Relaxed structures: Pm-3m ScPd3(110) on F-43m ZnS(110)

1 cell of ScPd3(110) on 1 of ZnS(110), with [001] along [1-10]; the film is strained by −4.2% and −4.2% in the plane and +4.6% along its normal. The learned potential PET-MAD placed the film on the substrate, for up to three pairs of terminations. DFT then relaxed up to 6 Å on each side of the interface, with the rest of the substrate held and the rest of the film rigid, and the same atoms of each slab alone.

The strained slab of Pm-3m ScPd3(110) alone (15 Pd and 5 Sc atoms), relaxed in r2SCAN+rVV10:
20
Lattice="3.7975 0 0 0 5.3705 0 0 0 28" pbc="T T F"
Pd 3.793 2.584 6.859
Sc 1.894 1.237 8.197
Pd 1.894 4.03 8.153
Pd 3.793 2.671 9.59
Pd 3.793 5.343 9.623
Pd 1.894 1.315 11.061
Sc 1.894 3.995 11.114
Pd 3.793 2.654 12.519
Pd 3.793 5.345 12.53
Sc 1.894 1.314 13.989
Pd 1.894 4 13.989
Pd 3.793 2.657 15.456
Pd 3.793 5.342 15.456
Pd 1.895 1.309 16.909
Sc 1.896 3.992 16.906
Pd 3.794 5.349 18.347
Pd 3.793 2.654 18.366
Sc 1.897 1.277 19.843
Pd 1.896 4.05 19.77
Pd 3.794 2.683 21.138

The interface (15 Pd, 10 S, 5 Sc and 10 Zn atoms), relaxed in r2SCAN+rVV10:
40
Lattice="3.7975 0 0 0 5.3705 0 0 0 46.08" pbc="T T F"
S 3.796 4.121 6.929
Zn 1.896 3.067 7.494
Zn 0.002 5.366 8.869
S 1.9 1.343 8.971
S 0.001 4.047 10.828
Zn 1.9 2.696 10.877
Zn 0 0 12.748
S 1.899 1.343 12.748
Zn 1.899 2.685 14.646
S 0 4.028 14.646
Zn 0 0 16.545
S 1.899 1.343 16.545
Zn 1.899 2.685 18.444
S 0 4.028 18.444
S 1.898 1.325 20.315
Zn 3.796 5.358 20.37
Zn 1.896 2.722 22.146
S 3.795 4.035 22.292
S 1.896 1.31 24.002
Zn 3.793 5.236 24.349
Pd 1.894 5.095 26.067
Sc 1.894 2.462 26.24
Pd 3.792 3.783 27.532
Pd 3.792 1.077 27.562
Pd 1.893 2.437 29.023
Sc 1.893 5.111 29.082
Pd 3.792 1.102 30.488
Pd 3.792 3.782 30.492
Sc 1.893 2.44 31.955
Pd 1.893 5.125 31.955
Pd 3.792 1.097 33.421
Pd 3.792 3.783 33.421
Pd 1.894 2.442 34.857
Sc 1.895 5.125 34.877
Pd 3.793 1.101 36.303
Pd 3.792 3.783 36.304
Pd 1.895 5.128 37.745
Sc 1.895 2.441 37.793
Pd 3.794 1.106 39.176
Pd 3.792 3.776 39.174

The strained slab of Pm-3m ScPd3(110) alone (15 Pd and 5 Sc atoms), relaxed in r2SCAN+rVV10:
20
Lattice="3.7975 0 0 0 5.3705 0 0 0 26.88" pbc="T T F"
Pd 1.89 5.143 6.902
Sc 1.89 2.457 7.078
Pd 3.789 1.108 8.291
Pd 3.789 3.807 8.292
Pd 1.89 2.457 9.788
Sc 1.89 5.142 9.864
Pd 3.789 1.117 11.263
Pd 3.789 3.796 11.262
Sc 1.89 2.457 12.729
Pd 1.89 5.142 12.729
Pd 3.789 1.114 14.195
Pd 3.789 3.799 14.195
Pd 1.891 2.459 15.63
Sc 1.892 5.142 15.651
Pd 3.79 1.118 17.077
Pd 3.789 3.8 17.078
Pd 1.892 5.145 18.519
Sc 1.892 2.458 18.566
Pd 3.79 1.122 19.949
Pd 3.789 3.792 19.948

The interface (15 Pd, 10 S, 5 Sc and 10 Zn atoms), relaxed in r2SCAN+rVV10:
40
Lattice="3.7975 0 0 0 5.3705 0 0 0 46.08" pbc="T T F"
S 3.796 4.121 6.985
Zn 1.896 3.067 7.55
Zn 0.002 5.366 8.925
S 1.9 1.343 9.027
Zn 1.9 2.696 10.933
S 0.001 4.047 10.883
Zn 0 0 12.803
S 1.899 1.343 12.803
Zn 1.899 2.685 14.702
S 0 4.028 14.702
Zn 0 0 16.601
S 1.899 1.343 16.601
Zn 1.899 2.685 18.5
S 0 4.028 18.5
Zn 0 0.005 20.404
S 1.899 1.342 20.384
Zn 1.899 2.744 22.222
S 0 4.049 22.311
S 1.898 1.386 24.11
Zn 3.795 5.333 24.264
Pd 1.894 5.293 26.031
Pd 1.894 2.668 26.056
Sc 3.793 1.376 27.547
Pd 3.793 4.051 27.515
Pd 1.894 0.015 28.951
Pd 1.894 2.713 28.959
Pd 3.793 1.367 30.409
Sc 3.793 4.058 30.45
Pd 1.894 0.026 31.872
Pd 1.894 2.711 31.872
Sc 3.793 1.369 33.339
Pd 3.793 4.054 33.339
Pd 1.894 0.026 34.787
Pd 1.894 2.713 34.787
Sc 3.794 4.055 36.23
Pd 3.793 1.371 36.258
Pd 1.896 0.025 37.734
Pd 1.894 2.715 37.732
Sc 3.796 1.372 39.012
Pd 3.793 4.053 39.138

The strained slab of Pm-3m ScPd3(110) alone (15 Pd and 5 Sc atoms), relaxed in r2SCAN+rVV10:
20
Lattice="3.7975 0 0 0 5.3705 0 0 0 26.88" pbc="T T F"
Pd 1.89 0.067 6.934
Pd 1.89 2.733 6.934
Sc 3.789 1.399 8.302
Pd 3.789 4.085 8.341
Pd 1.89 0.058 9.789
Pd 1.89 2.741 9.789
Pd 3.789 1.399 11.241
Sc 3.789 4.085 11.236
Pd 1.89 0.057 12.685
Pd 1.89 2.742 12.685
Sc 3.789 1.399 14.151
Pd 3.789 4.084 14.151
Pd 1.889 0.057 15.599
Pd 1.89 2.743 15.599
Sc 3.789 4.085 17.042
Pd 3.789 1.402 17.07
Pd 1.892 0.056 18.546
Pd 1.89 2.746 18.544
Sc 3.791 1.403 19.824
Pd 3.789 4.083 19.95
